Relaxed structures: P4/nmm SmSF(001) on Fm-3m SnTe(100)

5 cells of SmSF(001) on 4 of SnTe(100), with [2-10] along [011]; the film is strained by +3.7% and +3.7% in the plane and −3.1% along its normal. The learned potential PET-MAD placed the film on the substrate, for up to three pairs of terminations. DFT then relaxed up to 6 Å on each side of the interface, with the rest of the substrate held and the rest of the film rigid, and the same atoms of each slab alone.

The interface (30 F, 30 S, 30 Sm, 28 Sn and 28 Te atoms), relaxed in r2SCAN+rVV10:
146
Lattice="8.9622 0 0 0 8.9622 0 0 0 53.76" pbc="T T F"
Te 2.231 2.232 7.069
Te 6.712 2.232 7.069
Te 2.231 6.713 7.069
Te 6.712 6.713 7.069
Sn 0 0.02 7.173
Sn 4.481 0.02 7.173
Sn 0 4.501 7.173
Sn 4.481 4.501 7.173
Sn 2.232 2.244 10.091
Sn 6.713 2.244 10.091
Sn 2.232 6.725 10.091
Sn 6.713 6.725 10.091
Te 4.465 4.472 10.156
Te 8.946 4.472 10.156
Te 4.465 8.953 10.156
Te 8.946 8.953 10.156
Sn 0 0 13.39
Sn 4.481 0 13.39
Te 2.24 2.24 13.39
Te 6.722 2.24 13.39
Sn 0 4.481 13.39
Sn 4.481 4.481 13.39
Te 2.24 6.722 13.39
Te 6.722 6.722 13.39
Te 0 0 16.559
Te 4.481 0 16.559
Sn 2.24 2.24 16.559
Sn 6.722 2.24 16.559
Te 0 4.481 16.559
Te 4.481 4.481 16.559
Sn 2.24 6.722 16.559
Sn 6.722 6.722 16.559
Sn 0 0 19.727
Sn 4.481 0 19.727
Te 2.24 2.24 19.727
Te 6.722 2.24 19.727
Sn 0 4.481 19.727
Sn 4.481 4.481 19.727
Te 2.24 6.722 19.727
Te 6.722 6.722 19.727
Te 0.011 0.032 22.866
Te 4.505 0.018 22.932
Sn 2.284 2.24 22.971
Sn 6.734 2.219 22.952
Te 0.006 4.498 22.959
Sn 6.79 6.731 23.002
Sn 2.275 6.75 22.959
Te 4.505 4.495 23.152
Te 2.239 2.27 25.94
Sn 0.135 4.522 25.941
Te 2.216 6.777 25.892
Te 6.842 6.751 26.03
Sn 0.046 8.943 25.954
Sn 4.659 8.851 25.989
Sn 4.488 4.283 26.142
Te 6.653 2.171 26.236
S 0.062 0.634 28.95
S 5.263 7.944 29.024
S 3.631 2.556 29.133
S 7.196 4.363 29.087
S 1.755 6.026 29.175
Sm 6.295 1.654 29.761
Sm 0.909 3.425 29.94
Sm 4.474 5.195 29.945
Sm 8.049 6.983 29.908
Sm 2.693 8.784 29.972
F 8.08 2.472 31.348
F 7.166 8.803 31.342
F 4.476 0.727 31.423
F 1.764 1.616 31.388
F 5.415 3.435 31.419
F 6.251 6.152 31.391
F 3.583 7.002 31.421
F 0.878 7.911 31.413
F 2.689 4.287 31.451
F 8.928 5.203 31.453
Sm 8.942 0.729 32.894
Sm 3.598 2.516 32.884
Sm 7.16 4.31 32.886
Sm 1.781 6.103 32.892
Sm 5.376 7.918 32.889
S 6.267 1.629 33.698
S 0.89 3.421 33.698
S 4.474 5.214 33.698
S 8.059 7.006 33.698
S 2.682 8.799 33.698
S 8.955 0.733 35.69
S 3.578 2.525 35.69
S 7.163 4.318 35.69
S 1.785 6.11 35.69
S 5.37 7.902 35.69
Sm 6.266 1.628 36.502
Sm 0.889 3.42 36.502
Sm 4.474 5.213 36.502
Sm 8.059 7.005 36.502
Sm 2.682 8.798 36.502
F 4.474 0.732 38.016
F 1.784 1.628 38.016
F 8.059 2.525 38.016
F 5.369 3.421 38.016
F 2.681 4.317 38.016
F 8.954 5.213 38.016
F 6.266 6.11 38.016
F 3.577 7.006 38.016
F 0.889 7.902 38.016
F 7.162 8.798 38.016
Sm 8.955 0.734 39.528
Sm 3.578 2.526 39.528
Sm 7.163 4.319 39.528
Sm 1.786 6.111 39.528
Sm 5.371 7.903 39.528
S 6.267 1.629 40.341
S 0.89 3.421 40.341
S 4.474 5.214 40.341
S 8.059 7.006 40.341
S 2.682 8.799 40.341
S 8.955 0.733 42.334
S 3.578 2.525 42.334
S 7.163 4.318 42.334
S 1.785 6.11 42.334
S 5.37 7.902 42.334
Sm 6.263 1.627 43.092
Sm 0.886 3.419 43.092
Sm 4.471 5.211 43.092
Sm 8.056 7.004 43.092
Sm 2.678 8.796 43.092
F 4.482 0.734 44.545
F 1.79 1.631 44.545
F 8.067 2.527 44.545
F 5.375 3.423 44.545
F 2.689 4.319 44.545
F 8.96 5.215 44.545
F 6.274 6.112 44.545
F 3.583 7.008 44.545
F 0.897 7.904 44.545
F 7.167 8.8 44.545
Sm 0.004 0.734 45.977
Sm 3.589 2.527 45.977
Sm 7.174 4.319 45.977
Sm 1.796 6.112 45.977
Sm 5.381 7.904 45.977
S 6.277 1.633 46.862
S 0.9 3.426 46.862
S 4.484 5.218 46.862
S 8.069 7.011 46.862
S 2.692 8.803 46.862

The strained slab of P4/nmm SmSF(001) alone (30 F, 30 S and 30 Sm atoms), relaxed in r2SCAN+rVV10:
90
Lattice="8.9622 0 0 0 8.9622 0 0 0 30.72" pbc="T T F"
S 0.024 0.777 6.371
S 3.612 2.568 6.368
S 7.194 4.365 6.37
S 1.817 6.153 6.372
S 5.399 7.947 6.371
Sm 6.298 1.675 7.26
Sm 0.922 3.467 7.259
Sm 4.505 5.26 7.26
Sm 8.09 7.051 7.261
Sm 2.713 8.843 7.26
F 4.504 0.779 8.754
F 1.816 1.675 8.753
F 8.089 2.572 8.754
F 5.401 3.468 8.754
F 2.712 4.362 8.754
F 0.023 5.261 8.755
F 6.297 6.156 8.754
F 3.607 7.053 8.755
F 0.919 7.948 8.754
F 7.192 8.845 8.754
Sm 0.023 0.78 10.237
Sm 3.609 2.573 10.237
Sm 7.192 4.366 10.236
Sm 1.815 6.157 10.236
Sm 5.399 7.951 10.237
S 6.296 1.676 11.046
S 0.919 3.468 11.046
S 4.503 5.261 11.046
S 8.088 7.053 11.046
S 2.711 8.846 11.046
S 0.022 0.78 13.039
S 3.607 2.572 13.039
S 7.192 4.365 13.039
S 1.814 6.157 13.039
S 5.399 7.949 13.039
Sm 6.296 1.675 13.851
Sm 0.918 3.467 13.851
Sm 4.503 5.26 13.851
Sm 8.088 7.052 13.851
Sm 2.711 8.845 13.851
F 4.503 0.779 15.364
F 1.814 1.675 15.364
F 8.088 2.572 15.364
F 5.398 3.468 15.364
F 2.71 4.364 15.364
F 0.021 5.26 15.364
F 6.295 6.156 15.364
F 3.606 7.053 15.364
F 0.918 7.949 15.364
F 7.191 8.845 15.364
Sm 0.022 0.781 16.877
Sm 3.607 2.573 16.877
Sm 7.192 4.365 16.877
Sm 1.815 6.158 16.877
Sm 5.4 7.95 16.877
S 6.296 1.676 17.69
S 0.919 3.468 17.69
S 4.503 5.261 17.69
S 8.088 7.053 17.69
S 2.711 8.846 17.69
S 0.022 0.78 19.682
S 3.607 2.572 19.682
S 7.192 4.365 19.682
S 1.814 6.157 19.682
S 5.399 7.949 19.682
Sm 6.292 1.673 20.44
Sm 0.915 3.466 20.44
Sm 4.5 5.258 20.44
Sm 8.085 7.051 20.44
Sm 2.708 8.843 20.44
F 4.511 0.781 21.893
F 1.819 1.678 21.893
F 8.096 2.574 21.893
F 5.404 3.47 21.893
F 2.719 4.366 21.893
F 0.027 5.262 21.893
F 6.303 6.159 21.893
F 3.612 7.055 21.893
F 0.926 7.951 21.893
F 7.197 8.847 21.893
Sm 0.033 0.781 23.326
Sm 3.618 2.574 23.326
Sm 7.203 4.366 23.326
Sm 1.826 6.159 23.326
Sm 5.41 7.951 23.326
S 6.306 1.68 24.21
S 0.929 3.473 24.21
S 4.514 5.265 24.21
S 8.098 7.057 24.21
S 2.721 8.85 24.21
